Relaxed structures: Pnma TiSi(210) on P63mc ZnO(10-10)

1 cell of TiSi(210) on 3 of ZnO(10-10), with [001] along [0001]; the film is strained by +4.3% and −0.4% in the plane and −0.7% along its normal. The learned potential PET-MAD placed the film on the substrate, for up to three pairs of terminations. DFT then relaxed up to 6 Å on each side of the interface, with the rest of the substrate held and the rest of the film rigid, and the same atoms of each slab alone.

The strained slab of Pnma TiSi(210) alone (20 Si and 20 Ti atoms), relaxed in r2SCAN+rVV10:
40
Lattice="0 5.2019 0 -9.6961 0 0 0 0 24" pbc="T T F"
Si -5.735 4.127 6.718
Si -0.886 5.181 6.718
Ti -8.069 0.136 7.136
Ti -3.221 3.97 7.136
Si -2.67 1.44 7.338
Si -7.518 2.666 7.338
Ti -5.245 1.411 7.496
Ti -0.397 2.695 7.497
Si -3.586 0.088 9.225
Si -8.435 4.019 9.225
Ti -1.014 0.103 9.363
Ti -5.862 4.003 9.362
Ti -7.891 1.369 9.796
Ti -3.044 2.737 9.794
Si -5.332 1.507 10.002
Si -0.483 2.599 10.004
Si -6.263 0.007 11.618
Si -1.417 4.097 11.618
Ti -3.697 0.105 11.778
Ti -8.547 4.011 11.777
Ti -0.866 1.399 12.224
Ti -5.71 2.698 12.224
Si -7.994 1.498 12.385
Si -3.152 2.616 12.382
Si -4.052 4.128 13.998
Si -8.9 5.185 13.997
Ti -6.348 0.122 14.19
Ti -1.5 3.986 14.191
Ti -3.499 1.417 14.653
Ti -8.347 2.693 14.653
Si -0.937 1.434 14.76
Si -5.785 2.677 14.759
Ti -8.942 0.098 16.491
Ti -4.095 4.014 16.492
Si -1.827 0.074 16.643
Si -6.675 4.04 16.647
Ti -6.112 1.378 16.856
Ti -1.264 2.736 16.856
Si -3.6 1.526 17.303
Si -8.447 2.587 17.303
